Relaxed structures: Pm-3m KMgH3(110) on P63/mmc MoS2(0001)

4 cells of KMgH3(110) on 10 of MoS2(0001), with [1-10] along [1-100]; the film is strained by −0.1% and −2.1% in the plane and +0.2% along its normal. The learned potential PET-MAD placed the film on the substrate, for up to three pairs of terminations. DFT then relaxed up to 6 Å on each side of the interface, with the rest of the substrate held and the rest of the film rigid, and the same atoms of each slab alone.

The interface (84 H, 28 K, 28 Mg, 40 Mo and 80 S atoms), relaxed in r2SCAN+rVV10:
260
Lattice="0 5.4989 0 -15.8738 0 0 0 0 57.6" pbc="T T F"
S -14.288 0.918 7.253
S -11.113 0.918 7.253
S -7.938 0.918 7.253
S -4.763 0.918 7.253
S -1.589 0.918 7.253
S -12.7 3.667 7.253
S -9.525 3.667 7.253
S -6.351 3.667 7.253
S -3.176 3.667 7.253
S -0.001 3.667 7.253
Mo -12.701 1.833 8.808
Mo -9.527 1.833 8.808
Mo -6.352 1.833 8.808
Mo -3.177 1.833 8.808
Mo -0.002 1.833 8.808
Mo -14.289 4.583 8.808
Mo -11.114 4.583 8.808
Mo -7.939 4.583 8.808
Mo -4.764 4.583 8.808
Mo -1.59 4.583 8.808
S -14.289 0.918 10.364
S -11.114 0.918 10.364
S -7.939 0.918 10.364
S -4.764 0.918 10.364
S -1.589 0.918 10.364
S -12.701 3.668 10.364
S -9.526 3.668 10.364
S -6.352 3.668 10.364
S -3.177 3.668 10.364
S -0.002 3.668 10.364
S -12.699 1.833 13.414
S -9.524 1.833 13.414
S -6.349 1.833 13.414
S -3.175 1.833 13.414
S 0 1.833 13.414
S -14.287 4.582 13.414
S -11.112 4.582 13.414
S -7.937 4.582 13.414
S -4.762 4.582 13.414
S -1.587 4.582 13.414
Mo -14.287 0.916 14.97
Mo -11.112 0.916 14.97
Mo -7.937 0.916 14.97
Mo -4.762 0.916 14.97
Mo -1.587 0.916 14.97
Mo -12.699 3.666 14.97
Mo -9.524 3.666 14.97
Mo -6.349 3.666 14.97
Mo -3.175 3.666 14.97
Mo 0 3.666 14.97
S -12.699 1.833 16.525
S -9.524 1.833 16.525
S -6.349 1.833 16.525
S -3.175 1.833 16.525
S 0 1.833 16.525
S -14.287 4.582 16.525
S -11.112 4.582 16.525
S -7.937 4.582 16.525
S -4.762 4.582 16.525
S -1.587 4.582 16.525
S -14.287 0.916 19.615
S -11.112 0.916 19.615
S -7.937 0.916 19.615
S -4.762 0.916 19.615
S -1.587 0.916 19.615
S -12.699 3.666 19.615
S -9.524 3.666 19.615
S -6.349 3.666 19.615
S -3.175 3.666 19.615
S 0 3.666 19.615
Mo -12.699 1.833 21.171
Mo -9.524 1.833 21.171
Mo -6.349 1.833 21.171
Mo -3.175 1.833 21.171
Mo 0 1.833 21.171
Mo -14.287 4.582 21.171
Mo -11.112 4.582 21.171
Mo -7.937 4.582 21.171
Mo -4.762 4.582 21.171
Mo -1.587 4.582 21.171
S -14.287 0.916 22.727
S -11.112 0.916 22.727
S -7.937 0.916 22.727
S -4.762 0.916 22.727
S -1.587 0.916 22.727
S -12.699 3.666 22.727
S -9.524 3.666 22.727
S -6.349 3.666 22.727
S -3.175 3.666 22.727
S 0 3.666 22.727
S -12.689 1.79 25.705
S -0.018 1.79 25.705
S -14.29 4.513 25.715
S -9.503 1.811 25.775
S -6.354 1.825 25.822
S -3.205 1.811 25.774
S -11.091 4.529 25.753
S -1.616 4.529 25.753
S -7.924 4.554 25.825
S -4.784 4.554 25.824
Mo -14.29 0.862 27.235
Mo -11.122 0.877 27.279
Mo -1.585 0.877 27.279
Mo -12.704 3.608 27.284
Mo -0.003 3.608 27.284
Mo -7.945 0.898 27.361
Mo -4.762 0.898 27.36
Mo -9.531 3.629 27.352
Mo -6.354 3.641 27.4
Mo -3.176 3.629 27.351
S -15.85 1.763 28.811
S -12.732 1.763 28.812
S -14.291 4.541 28.822
S -9.578 1.785 28.884
S -6.354 1.794 28.935
S -3.129 1.785 28.884
S -11.153 4.556 28.858
S -7.967 4.573 28.933
S -4.74 4.573 28.933
S -1.554 4.556 28.858
H -8.269 2.65 31.096
H -4.44 2.649 31.095
H -12.258 2.869 31.228
H -0.449 2.87 31.228
K -10.239 4.03 32.016
K -6.354 4.012 31.96
K -2.47 4.03 32.015
K -14.291 4.057 32.12
H -14.291 1.227 32.245
H -10.309 1.195 32.289
H -2.399 1.195 32.287
H -6.354 1.153 32.353
Mg -8.317 1.418 32.413
Mg -4.392 1.418 32.412
Mg -12.289 1.48 32.391
Mg -0.419 1.48 32.391
H -8.338 5.347 33.546
H -4.37 5.348 33.545
H -12.3 5.383 33.544
H -0.408 5.383 33.543
H -8.338 2.628 33.832
H -4.37 2.629 33.831
H -12.311 2.613 33.877
H -0.399 2.612 33.877
K -14.292 1.314 35.12
K -10.325 1.309 35.121
K -6.354 1.305 35.128
K -2.384 1.309 35.121
H -14.291 4.094 35.079
Mg -12.3 4.076 35.07
H -10.315 4.083 35.084
Mg -8.334 4.066 35.073
H -6.354 4.078 35.087
Mg -4.374 4.067 35.072
H -2.394 4.083 35.084
Mg -0.409 4.076 35.07
H -12.305 2.725 36.537
H -8.336 2.714 36.526
H -4.372 2.714 36.525
H -0.404 2.725 36.537
H -12.303 5.469 36.469
H -8.335 5.465 36.469
H -4.374 5.465 36.469
H -0.406 5.469 36.469
H -14.291 1.33 37.908
Mg -12.307 1.33 37.908
H -10.323 1.33 37.908
Mg -8.339 1.33 37.908
H -6.354 1.33 37.908
Mg -4.37 1.33 37.908
H -2.386 1.33 37.908
Mg -0.402 1.33 37.908
K -14.291 4.08 37.908
K -10.323 4.08 37.908
K -6.354 4.08 37.908
K -2.386 4.08 37.908
H -12.307 2.705 39.316
H -8.339 2.705 39.316
H -4.37 2.705 39.316
H -0.402 2.705 39.316
H -12.307 5.455 39.316
H -8.339 5.455 39.316
H -4.37 5.455 39.316
H -0.402 5.455 39.316
K -14.291 1.33 40.724
K -10.323 1.33 40.724
K -6.354 1.33 40.724
K -2.386 1.33 40.724
H -14.291 4.08 40.724
Mg -12.307 4.08 40.724
H -10.323 4.08 40.724
Mg -8.339 4.08 40.724
H -6.354 4.08 40.724
Mg -4.37 4.08 40.724
H -2.386 4.08 40.724
Mg -0.402 4.08 40.724
H -12.307 2.705 42.132
H -8.339 2.705 42.132
H -4.37 2.705 42.132
H -0.402 2.705 42.132
H -12.307 5.455 42.132
H -8.339 5.455 42.132
H -4.37 5.455 42.132
H -0.402 5.455 42.132
H -14.291 1.33 43.54
Mg -12.307 1.33 43.54
H -10.323 1.33 43.54
Mg -8.339 1.33 43.54
H -6.354 1.33 43.54
Mg -4.37 1.33 43.54
H -2.386 1.33 43.54
Mg -0.402 1.33 43.54
K -14.291 4.08 43.54
K -10.323 4.08 43.54
K -6.354 4.08 43.54
K -2.386 4.08 43.54
H -12.307 2.705 44.948
H -8.339 2.705 44.948
H -4.37 2.705 44.948
H -0.402 2.705 44.948
H -12.307 5.455 44.948
H -8.339 5.455 44.948
H -4.37 5.455 44.948
H -0.402 5.455 44.948
K -14.293 1.305 46.328
K -10.324 1.305 46.328
K -6.356 1.305 46.328
K -2.388 1.305 46.328
H -14.293 4.082 46.347
H -10.324 4.082 46.347
H -6.356 4.082 46.347
H -2.387 4.082 46.347
Mg -12.307 4.069 46.367
Mg -8.339 4.069 46.367
Mg -4.37 4.069 46.367
Mg -0.402 4.069 46.367
H -12.309 2.643 47.635
H -8.341 2.643 47.635
H -4.373 2.643 47.635
H -0.404 2.643 47.635
H -12.309 5.359 47.864
H -8.341 5.359 47.864
H -4.373 5.359 47.864
H -0.404 5.359 47.864
Mg -12.306 1.417 49.045
Mg -8.338 1.417 49.045
Mg -4.369 1.417 49.045
Mg -0.401 1.417 49.045
H -14.294 1.156 49.053
H -10.326 1.156 49.053
H -6.357 1.156 49.053
H -2.389 1.156 49.053
K -14.292 3.976 49.4
K -10.323 3.976 49.4
K -6.355 3.976 49.4
K -2.386 3.976 49.4
H -12.307 2.603 50.418
H -8.339 2.603 50.418
H -4.37 2.603 50.418
H -0.402 2.603 50.418

The strained slab of Pm-3m KMgH3(110) alone (84 H, 28 K and 28 Mg atoms), relaxed in r2SCAN+rVV10:
140
Lattice="0 5.4989 0 -15.8738 0 0 0 0 33.6" pbc="T T F"
H -12.308 2.594 7.114
H -8.34 2.595 7.115
H -4.368 2.595 7.115
H -0.404 2.597 7.118
K -14.291 3.955 8.109
K -10.325 3.956 8.106
K -6.353 3.956 8.102
K -2.387 3.953 8.126
H -14.292 1.139 8.439
H -10.323 1.139 8.439
H -6.354 1.139 8.438
H -2.386 1.137 8.441
Mg -12.307 1.4 8.48
Mg -8.339 1.4 8.481
Mg -4.37 1.399 8.48
Mg -0.402 1.399 8.48
H -12.308 5.319 9.621
H -8.338 5.319 9.622
H -4.372 5.319 9.622
H -0.401 5.318 9.621
H -12.308 2.615 9.895
H -8.339 2.613 9.897
H -4.369 2.614 9.895
H -0.402 2.612 9.898
K -14.291 1.281 11.2
K -10.323 1.28 11.198
K -6.355 1.279 11.198
K -2.386 1.28 11.198
Mg -12.307 4.044 11.152
Mg -8.339 4.043 11.152
Mg -4.371 4.043 11.153
Mg -0.401 4.043 11.153
H -14.291 4.052 11.16
H -10.323 4.052 11.161
H -6.354 4.051 11.162
H -2.386 4.052 11.158
H -12.307 5.44 12.543
H -8.338 5.44 12.543
H -4.37 5.44 12.543
H -0.401 5.44 12.543
H -12.307 2.691 12.596
H -8.339 2.691 12.597
H -4.369 2.691 12.596
H -0.401 2.692 12.597
H -14.29 1.306 13.977
Mg -12.306 1.306 13.977
H -10.322 1.306 13.977
Mg -8.338 1.306 13.977
H -6.354 1.306 13.977
Mg -4.369 1.306 13.977
H -2.385 1.306 13.977
Mg -0.401 1.306 13.977
K -14.29 4.055 13.977
K -10.322 4.055 13.977
K -6.354 4.055 13.977
K -2.385 4.055 13.977
H -12.306 2.68 15.385
H -8.338 2.68 15.385
H -4.369 2.68 15.385
H -0.401 2.68 15.385
H -12.306 5.43 15.385
H -8.338 5.43 15.385
H -4.369 5.43 15.385
H -0.401 5.43 15.385
K -14.29 1.306 16.793
K -10.322 1.306 16.793
K -6.354 1.306 16.793
K -2.385 1.306 16.793
H -14.29 4.055 16.793
Mg -12.306 4.055 16.793
H -10.322 4.055 16.793
Mg -8.338 4.055 16.793
H -6.354 4.055 16.793
Mg -4.369 4.055 16.793
H -2.385 4.055 16.793
Mg -0.401 4.055 16.793
H -12.306 2.68 18.201
H -8.338 2.68 18.201
H -4.369 2.68 18.201
H -0.401 2.68 18.201
H -12.306 5.43 18.201
H -8.338 5.43 18.201
H -4.369 5.43 18.201
H -0.401 5.43 18.201
H -14.29 1.306 19.609
Mg -12.306 1.306 19.609
H -10.322 1.306 19.609
Mg -8.338 1.306 19.609
H -6.354 1.306 19.609
Mg -4.369 1.306 19.609
H -2.385 1.306 19.609
Mg -0.401 1.306 19.609
K -14.29 4.055 19.609
K -10.322 4.055 19.609
K -6.354 4.055 19.609
K -2.385 4.055 19.609
H -12.306 2.68 21.017
H -8.338 2.68 21.017
H -4.369 2.68 21.017
H -0.401 2.68 21.017
H -12.306 5.43 21.017
H -8.338 5.43 21.017
H -4.369 5.43 21.017
H -0.401 5.43 21.017
K -14.292 1.28 22.398
K -10.324 1.28 22.398
K -6.355 1.28 22.398
K -2.387 1.28 22.398
Mg -12.306 4.044 22.437
Mg -8.338 4.044 22.437
Mg -4.369 4.044 22.437
Mg -0.401 4.044 22.437
H -14.292 4.057 22.417
H -10.323 4.057 22.417
H -6.355 4.057 22.417
H -2.386 4.057 22.417
H -12.309 2.619 23.704
H -8.34 2.619 23.704
H -4.372 2.619 23.704
H -0.403 2.619 23.704
H -12.309 5.335 23.934
H -8.34 5.335 23.934
H -4.372 5.335 23.934
H -0.403 5.335 23.934
H -14.293 1.131 25.122
H -10.325 1.131 25.122
H -6.356 1.131 25.122
H -2.388 1.131 25.122
Mg -12.306 1.392 25.115
Mg -8.337 1.392 25.115
Mg -4.369 1.392 25.115
Mg -0.4 1.392 25.115
K -14.291 3.951 25.469
K -10.322 3.951 25.469
K -6.354 3.951 25.469
K -2.385 3.951 25.469
H -12.307 2.578 26.487
H -8.338 2.578 26.487
H -4.37 2.578 26.487
H -0.401 2.578 26.487
